Relaxed structures: amorphous Hf77Al23 oxynitride with 21% N

A learned potential made each cell by melting and quenching, and DFT then relaxed it at 0 K.

A cell of the glass, with its volume free (Al9Hf28N13O50), relaxed in r2SCAN+rVV10:
100
Lattice="10.5217 0 0 0 10.5217 0 0 0 10.5217" pbc="T T T"
N 3.324 0.193 0.194
N 2.138 2.733 0.255
O 10.253 1.297 0.393
O 8.937 9.237 0.42
Hf 7.498 7.663 0.649
O 6.394 9.509 0.58
Hf 0.085 6.36 0.886
Hf 2.623 8.858 0.992
Hf 0.297 3.12 1.285
Hf 4.7 5.345 1.378
Hf 7.179 2.734 1.739
O 7.992 0.832 1.839
Hf 3.172 1.585 1.767
Hf 10.39 10.196 1.761
N 5.284 1.557 2.018
O 8.824 6.689 1.982
O 6.112 6.808 1.965
O 0.519 8.039 2.092
Al 5.63 10.217 2.063
O 8.987 3.571 2.277
N 0.576 5.047 2.346
N 1.87 10.426 2.299
N 3.23 6.374 2.405
O 3.866 3.746 2.511
O 6.266 4.374 2.502
O 4.241 9.056 2.451
O 1.647 2.708 2.888
O 10.14 1.265 3.104
Al 9.585 7.724 3.326
O 9.269 9.428 3.268
Hf 2.282 4.738 3.471
Al 9.782 4.568 3.581
O 6.459 10.19 3.627
Hf 6.841 5.893 3.821
O 7.168 2.321 3.907
Hf 5.067 2.609 3.915
Hf 3.83 7.602 3.949
Hf 8.37 0.565 3.991
Al 2.241 10.261 4.058
O 7.903 7.533 4.179
N 3.679 0.921 4.35
O 8.386 4.817 4.645
Hf 0.696 2.194 4.684
O 5.168 6.347 4.782
N 0.583 4.305 4.882
O 2.455 8.703 4.864
Al 5.187 10.406 4.851
O 10.177 7.252 5.006
O 3.449 3.455 5.114
O 5.933 4.15 5.164
O 2.67 6.014 5.169
O 0.956 0.024 5.294
O 5.065 8.754 5.353
N 9.307 1.97 5.459
Hf 7.657 3.218 5.819
Al 8.546 8.028 5.793
O 8.237 9.844 5.813
N 5.787 1.26 5.991
Hf 4.317 4.948 6.214
Hf 0.808 6.002 6.178
O 1.55 2.063 6.507
Al 1.826 9.407 6.535
Hf 3.534 1.807 6.566
O 7.147 7.057 6.592
Al 5.58 7.849 6.752
O 3.365 10.186 7.142
Hf 7.028 0.177 7.234
Hf 9.983 1.219 7.291
O 4.424 6.683 7.38
N 1.459 7.78 7.461
O 9.225 7.921 7.466
O 7.924 2.066 7.56
N 4.674 3.44 7.637
O 9.943 5.245 7.569
O 7.333 4.472 7.659
O 5.898 9.157 7.912
N 2.115 4.877 8.029
O 0.793 10.3 7.958
Hf 8.166 6.263 8.208
O 8.775 10.474 8.545
O 3.224 1.607 8.62
O 0.195 2.48 8.596
Al 0.439 4.239 8.621
Hf 2.86 6.807 8.725
Hf 6.428 3.067 8.824
Hf 0.052 8.491 8.891
Hf 4.352 10.221 8.993
O 6.107 0.909 9.075
Hf 3.396 3.698 9.318
Hf 1.507 1.007 9.709
O 6.812 6.607 9.673
O 3.745 8.408 9.718
O 9.311 6.998 9.855
O 3.634 5.562 10.193
O 1.413 7.274 10.167
O 7.745 2.484 10.338
O 10.511 4.548 10.308
Hf 7.883 0.37 10.374
O 5.292 3.693 10.387
O 0.955 9.664 10.433

A cell of the glass, with its volume free (Al8Hf30N14O51), relaxed in r2SCAN+rVV10:
103
Lattice="10.7517 0 0 0 10.7517 0 0 0 10.7517" pbc="T T T"
O 8.079 1.992 0.069
O 2.855 2.439 0.173
O 3.958 4.834 0.343
Al 0.713 6.022 0.341
Hf 5.204 8.457 0.289
O 7.416 4.507 0.444
O 7.084 9.774 0.378
Hf 2.903 0.518 0.603
Hf 9.969 1.189 0.853
O 1.171 7.62 0.947
O 9.049 7.917 0.859
O 5.795 1.6 1.445
O 6.421 7.124 1.376
N 1.045 0.217 1.455
Al 2.804 3.653 1.506
O 1.616 5.052 1.549
Hf 8.393 6.013 1.539
Hf 0.033 9.149 1.566
O 3.77 7.297 1.73
Hf 7.448 3.058 2.043
Hf 4.977 5.693 1.961
O 5.282 9.594 2.052
O 9.072 10.128 2.108
O 9.196 4.289 2.404
O 3.37 0.751 2.54
O 8.925 1.818 2.501
O 1.521 2.788 2.604
O 4.165 3.821 2.637
Hf 7.286 8.985 2.564
Al 5.16 0.467 2.796
O 6.688 4.893 2.872
O 10.65 6.308 2.859
Hf 2.018 7.091 2.896
Al 1.576 1.045 3.139
O 8.105 7.148 3.25
Hf 0.349 4.317 3.275
O 7.011 0.133 3.432
N 0.74 8.713 3.476
Al 8.918 0.358 3.65
O 10.669 0.675 3.808
O 6.576 2.541 3.812
O 4.721 5.873 4.043
O 6.102 8.331 4.134
Hf 9.908 7.524 4.325
Hf 5.227 3.843 4.443
N 2.034 5.41 4.407
O 8.74 9.306 4.439
O 4.867 0.674 4.606
O 3.035 8.019 4.556
O 1.956 1.07 4.945
Hf 6.843 6.539 4.938
Al 6.673 1.119 4.979
N 0.087 3.504 5.204
O 8.854 5.827 5.206
Al 3.467 6.479 5.312
Hf 1.454 9.192 5.543
N 8.544 1.297 5.571
Al 3.518 1.157 5.727
Hf 10.657 1.364 5.731
O 3.688 3.175 5.748
Hf 5.115 9.153 5.666
O 6.341 4.783 5.789
N 0.362 7.484 5.919
Hf 1.802 4.36 6.148
O 4.942 7.109 6.123
O 3.348 10.088 6.13
O 6.639 10.41 6.12
O 6.093 2.254 6.333
Hf 9.388 4.367 6.394
N 10.514 10.123 6.385
Hf 8.438 9.485 6.513
N 7.419 7.667 6.667
O 2.692 6.081 6.981
O 0.189 5.074 7.369
O 3.707 1.314 7.549
Hf 7.74 1.628 7.531
N 0.395 1.648 7.717
Hf 4.853 3.1 7.664
O 5.064 9.016 7.748
Hf 0.801 7.144 7.836
N 1.776 8.981 7.904
N 8.479 3.469 8.037
Hf 5.886 7.124 7.972
O 2.828 3.739 8.285
O 5.19 5.073 8.287
Hf 3.464 10.119 8.295
Hf 0.167 10.362 8.393
N 8.322 10.545 8.407
O 9.943 8.193 8.561
O 6.03 1.976 8.885
Hf 1.494 2.405 9.188
Hf 3.455 5.532 9.314
O 1.908 0.386 9.492
O 1.512 6.008 9.538
O 4.258 7.334 9.568
O 6.818 7.77 9.626
Hf 8.499 8.883 9.818
Hf 8.956 3.762 9.984
N 4.468 10.34 10.236
O 10.067 10.218 10.409
Hf 6.292 0.76 10.49
N 10.68 2.732 10.454
O 9.802 5.53 10.738

A cell of the glass, with its volume free (Al9Hf28N13O50), relaxed in r2SCAN+rVV10:
100
Lattice="10.6237 0 0 0 10.6237 0 0 0 10.6237" pbc="T T T"
Hf 0.458 6.84 0.138
O 9.286 8.061 0.317
O 3.301 10.296 0.536
Al 3.38 6.795 0.652
O 8.092 10.58 0.721
Al 2.326 4.203 0.788
O 0.649 10.463 0.933
N 2.984 2.441 1.119
O 7.782 3.858 1.129
N 6.604 6.423 1.089
O 5.91 1.803 1.31
Hf 5.804 4.436 1.274
O 3.852 5.214 1.341
N 9.787 5.563 1.302
O 1.828 7.677 1.293
O 10.04 2.403 1.421
Al 8.415 6.776 1.393
Hf 8.061 1.851 1.556
O 4.178 8.044 1.729
Hf 9.574 9.687 1.825
Hf 6.04 8.332 2.084
Hf 2.365 9.444 2.25
O 1.394 4.179 2.353
Hf 10.026 3.97 2.736
N 8.322 8.157 2.662
O 5.93 10.311 2.752
O 3.145 0.601 3.075
Hf 2.129 2.43 3.149
O 5.735 3.551 3.114
O 8.691 0.325 3.22
Hf 4.997 1.548 3.175
O 0.47 9.707 3.26
O 8.257 2.832 3.378
O 7.255 5.923 4.035
O 2.949 8.687 4.003
N 0.412 2.204 4.189
O 6.093 8.262 4.264
O 3.638 2.713 4.367
O 0.13 7.088 4.387
Hf 8.87 7.274 4.409
Hf 7.107 10.114 4.416
Hf 7.173 4.033 4.559
O 9.447 4.64 4.575
Hf 10.415 0.241 4.791
O 6.162 1.285 4.855
O 2.143 5.073 4.966
O 5.188 4.92 5.346
O 8.881 9.327 5.256
Al 1.13 6.333 5.564
Hf 5.934 6.717 5.65
Hf 3.025 9.119 5.845
Hf 10.457 3.324 5.906
Hf 3.429 3.971 5.957
O 9.481 1.514 6.206
N 1.115 10.142 6.23
O 7.824 7.232 6.253
O 3.816 0.334 6.367
O 7.624 4.574 6.52
O 6.709 9.867 6.454
O 4.414 7.739 6.564
O 0.104 5.373 6.706
O 1.86 7.524 6.667
N 1.68 2.972 6.888
Al 8.22 8.958 7.01
Hf 5.665 0.955 7.059
O 4.792 2.836 7.155
Hf 2.06 1.012 7.42
O 9.859 8.141 7.404
O 7.215 2.125 7.651
O 3.024 5.192 7.677
Hf 8.841 5.879 7.659
Al 0.965 8.737 7.652
O 5.653 5.965 7.8
Al 3.944 6.645 7.94
O 9.805 3.506 8.037
Hf 6.312 3.928 8.177
O 2.66 9.475 8.198
Hf 9.11 1.449 8.25
Hf 1.227 4.487 8.436
N 8.468 10.103 8.599
O 0.44 0.916 8.74
O 7.896 7.617 8.669
N 5.504 0.334 9.125
O 2.938 1.429 9.192
N 7.743 5.079 9.236
O 10.305 5.761 9.178
Al 9.404 8.602 9.186
O 0.568 8.397 9.393
N 4.216 7.335 9.618
Hf 4.079 9.447 9.615
Hf 6.358 6.824 9.675
Al 7.102 10.258 9.865
O 8.484 2.148 10.035
N 5.293 3.727 9.981
N 0.906 3.448 10.159
Hf 9.3 4.041 10.263
O 2.09 5.694 10.301
Hf 4.533 1.908 10.389
Hf 1.353 1.469 10.547
O 6.245 8.833 10.569

A cell of the glass, with its volume free (Al9Hf28N13O50), relaxed in r2SCAN+rVV10:
100
Lattice="10.6268 0 0 0 10.6268 0 0 0 10.6268" pbc="T T T"
O 9.728 2.713 0.031
Hf 4.851 4.756 0.122
O 1.759 2.387 0.424
Hf 7.595 10.109 0.361
O 3.718 7.992 0.534
O 8.298 4.776 0.586
Hf 7.511 6.736 0.639
O 9.542 7.06 0.649
Hf 7.772 2.81 0.72
Hf 2.066 6.594 0.67
O 3.028 0.046 1.079
O 5.697 1.737 1.128
O 1.134 8.479 1.153
N 0.615 5.191 1.345
O 5.703 6.02 1.505
Hf 3.528 2.058 1.557
O 6.729 8.457 1.569
Hf 0.56 3.2 1.787
N 8.042 0.652 2.012
O 4.405 3.964 2.007
Al 2.009 9.634 2.21
Hf 4.766 7.939 2.282
O 7.18 3.331 2.641
O 3.243 6.309 2.64
O 8.022 6.385 2.696
Hf 10.08 6.538 2.659
O 9.233 8.84 2.807
Hf 6.364 1.179 3.048
N 2.176 2.948 3.035
O 0.909 0.055 3.124
O 10.051 2.147 3.169
Hf 6.097 5.073 3.287
O 4.209 1.15 3.37
Al 3.182 4.532 3.433
N 3.304 8.994 3.424
O 5.907 9.756 3.511
Hf 9.419 0.106 3.577
Hf 7.504 8.226 3.692
O 10.16 4.738 3.8
O 5.827 7.057 3.757
O 0.731 7.368 3.847
Hf 8.628 3.254 4.233
Al 4.344 10.248 4.329
Hf 1.541 1.509 4.494
O 4.705 4.269 4.468
N 7.648 1.511 4.622
Hf 2.591 7.313 4.613
O 7.42 4.785 4.746
N 2.35 5.219 4.993
O 8.214 9.732 5.053
Al 0.652 4.678 5.224
O 8.499 7.152 5.185
O 10.519 0.581 5.547
O 0.786 2.954 5.673
O 5.086 0.272 5.817
N 4.405 6.912 5.776
O 2.607 0.629 5.954
O 9.043 3.436 6.193
Hf 4.131 4.999 6.334
O 10.407 5.694 6.441
Hf 7.107 0.745 6.454
Hf 8.248 5.416 6.452
N 2.041 8.31 6.486
Al 10.182 2.042 6.735
Hf 8.662 8.548 6.657
Al 4.062 1.336 6.937
O 6.249 4.767 7.141
Al 3.592 7.601 7.176
O 3.38 3.021 7.28
Hf 1.189 10.07 7.347
O 7.591 7.108 7.514
O 7.127 9.599 7.453
O 8.745 1.26 7.601
O 5.815 1.804 7.586
Hf 1.002 6.767 7.594
O 2.89 6.024 7.749
N 10.315 8.653 7.815
N 0.597 1.416 8.237
O 4.329 8.472 8.438
O 3.635 0.723 8.628
O 8.637 4.97 8.554
Hf 6.305 8.187 8.744
O 0.806 4.164 8.841
Al 6.882 4.892 8.765
Hf 2.109 2.718 8.943
O 1.677 9.494 9.243
Al 9.58 1.296 9.297
Hf 5.539 1.507 9.548
N 0.762 6.727 9.606
N 6.108 6.269 9.686
O 7.646 1.312 9.919
O 6.416 3.544 9.875
O 8.007 8.363 9.929
Hf 10.112 5.061 10.033
Hf 10.453 8.57 10.039
Hf 3.596 9.674 9.967
N 5.71 10.058 10.03
O 4.011 2.783 10.175
O 3.108 5.303 10.286
O 9.609 10.419 10.274

A cell of the glass, with its volume free (Al8Hf30N14O51), relaxed in r2SCAN+rVV10:
103
Lattice="10.747 0 0 0 10.747 0 0 0 10.747" pbc="T T T"
O 9.603 1.579 0.003
Hf 7.933 2.868 0.054
Hf 4.754 5.291 0.44
Hf 1.622 3.379 0.543
Hf 9.791 5.433 0.472
N 10.479 9.856 0.469
O 5.929 3.238 0.562
O 1.812 1.262 0.729
Al 7.698 7.701 0.665
O 6.315 6.601 0.844
Al 3.527 0.667 0.887
N 3.047 9.602 1.037
Hf 8.666 0.221 1.239
O 0.306 6.846 1.336
O 8.199 4.715 1.526
O 10.59 3.748 1.59
O 3.599 6.465 1.674
Hf 1.107 10.26 1.901
N 8.008 2.053 2.146
O 4.364 1.515 2.168
O 2.4 4.14 2.279
O 5.344 4.715 2.426
N 8.39 7.524 2.397
O 7.341 9.947 2.407
Hf 6.044 2.708 2.669
Hf 3.516 8.184 2.681
Hf 7.051 6.045 2.799
O 1.438 8.622 2.889
O 10.012 10.426 3.055
Hf 9.313 3.384 3.178
O 1.878 0.627 3.407
Hf 0.613 6.751 3.354
Hf 3.589 5.108 3.487
O 5.453 7.374 3.46
O 4.33 9.863 3.517
Al 6.057 10.137 3.541
O 7.34 4.012 3.922
Hf 8.738 9.007 3.907
Hf 3.682 1.182 4.136
N 2.62 6.922 4.147
O 5.941 1.066 4.16
O 4.42 3.131 4.278
N 10.471 5.028 4.344
N 10.27 2.239 4.55
O 10.125 7.648 4.629
Hf 0.461 0.49 4.917
O 7.614 6.37 4.94
N 6.875 9.377 5.03
O 2.485 4.512 5.153
O 5.194 5.473 5.328
O 2.183 1.939 5.51
Hf 0.748 3.629 5.53
Al 6.819 4.68 5.509
Hf 5.975 7.574 5.457
O 9.606 10.077 5.588
Al 2.642 7.892 5.723
O 4.144 0.349 5.942
O 1.894 9.551 5.903
Hf 9.586 6.011 6.02
Hf 6.174 0.332 6.246
O 7.661 1.594 6.305
Hf 4.038 3.906 6.301
O 4.26 7.861 6.483
O 8.239 4.568 6.603
O 5.997 3.493 6.66
O 1.503 7.204 6.858
N 0.523 0.724 7.106
Hf 9.208 0.504 7.2
Hf 2.634 0.808 7.277
N 0.266 4.714 7.277
O 9.668 7.562 7.298
Al 7.682 3.047 7.401
O 3.478 5.443 7.529
O 6.72 7.284 7.492
Hf 0.62 8.995 7.574
O 3.466 2.658 7.827
O 7.266 10.063 7.791
O 5.409 0.996 8.031
O 9.317 2.405 7.954
Hf 4.892 6.746 8.303
Hf 1.689 5.958 8.487
Hf 8.31 8.312 8.572
Al 10.44 3.595 8.668
N 9.752 9.871 8.655
N 2.077 10.271 8.837
O 6.964 2.859 8.998
O 4.774 8.778 9.12
Hf 4.969 2.759 9.315
O 5.492 5.076 9.274
O 0.928 2.526 9.401
N 1.097 7.796 9.353
Hf 6.011 10.439 9.473
Hf 0.33 0.571 9.668
O 9.158 4.184 9.78
O 3.457 6.66 9.784
Hf 2.902 8.735 9.94
O 0.847 4.954 10.107
O 4.505 0.953 10.249
N 9.054 7.165 10.23
O 7.222 8.979 10.314
O 3.485 3.729 10.504
O 7.216 0.787 10.653
Al 10.616 8.076 10.709

A cell of the glass, with its volume free (Al9Hf28N13O50), relaxed in r2SCAN+rVV10:
100
Lattice="10.7567 0 0 0 10.7567 0 0 0 10.7567" pbc="T T T"
Hf 2.37 2.713 0.035
O 0.348 8.708 0.01
N 10.492 0.571 0.553
Hf 1.528 10.237 0.602
Hf 4.376 8.312 0.651
Hf 8.365 4.148 0.802
O 6.677 1.576 0.912
O 6.279 4.337 1.118
O 8.368 6.201 1.072
O 7.719 9.959 1.057
O 4.181 2.301 1.159
Al 7.867 8.089 1.246
O 3.871 6.457 1.403
O 6.172 7.679 1.518
O 2.582 8.641 1.689
O 1.8 3.209 1.943
O 4.682 10.223 1.854
Al 9.805 1.393 1.961
N 9.599 3.195 2.134
Hf 5.634 5.854 2.242
O 0.734 6.05 2.326
O 1.823 0.43 2.392
Hf 5.444 1.335 2.45
O 9.05 8.368 2.583
Al 2.324 1.971 3.124
Hf 2.666 6.747 3.118
Hf 0.364 4.222 3.164
Hf 3.114 9.793 3.284
O 9.624 0.444 3.431
O 4.206 5.281 3.621
Hf 10.445 7.304 3.683
O 4.182 8.065 3.729
O 6.86 0.565 3.82
O 3.796 1.126 3.762
O 6.08 3.034 3.837
O 6.587 6.061 3.99
N 1.405 8.373 4.02
Hf 8.2 9.685 3.987
N 1.19 2.579 4.445
O 9.808 5.25 4.438
O 1.767 5.591 4.55
Al 7.206 2.046 4.783
O 6.599 8.701 4.772
O 8.838 2.602 5.121
N 9.112 7.993 5.128
Hf 10.454 1.244 5.199
Hf 5.262 4.522 5.161
O 3.332 10.011 5.319
O 4.013 2.949 5.408
Hf 7.386 6.87 5.636
Al 8.981 4.274 5.673
Hf 4.803 8.487 5.751
Hf 4.379 0.988 5.918
Al 1.843 8.954 5.899
O 8.623 10.705 5.895
N 0.563 10.361 5.99
N 7.223 4.731 6.07
O 3.06 7.565 6.134
Al 2.062 6.133 6.248
O 6.402 1.657 6.327
Hf 2.169 3.153 6.274
O 3.575 5.003 6.655
O 1.073 4.761 6.796
O 0.72 7.711 6.826
Hf 9.856 9.056 6.765
N 5.697 7.043 6.903
O 0.367 2.127 6.951
N 5.238 10.092 7.162
N 3.026 1.431 7.296
Hf 7.149 0.046 7.409
O 9.454 4.287 7.395
O 7.852 8.86 7.523
O 2.362 9.56 7.746
Hf 1.156 0.577 7.947
Hf 7.546 4.36 8.185
O 5.547 4.037 8.476
Hf 0.252 4.938 8.62
Hf 4.075 5.47 8.628
N 10.54 9.865 8.56
O 2.136 6.221 8.712
Hf 6.477 7.791 8.692
N 7.597 6.168 8.853
Hf 3.932 10.509 8.901
O 10.39 6.863 9.048
Hf 1.253 8.141 8.953
O 7.861 0.227 9.286
O 1.151 3.411 9.446
O 5.37 1.143 9.493
O 4.832 6.991 9.688
N 2.348 0.795 9.939
O 7.566 3.203 9.897
O 2.95 8.986 10.037
O 5.587 9.446 10.002
O 3.707 4.045 10.065
O 9.612 4.771 10.139
Al 8.963 6.507 10.052
O 8.308 8.166 10.259
Hf 9.428 9.957 10.287
Hf 5.547 2.984 10.366
Al 6.629 0.101 10.62
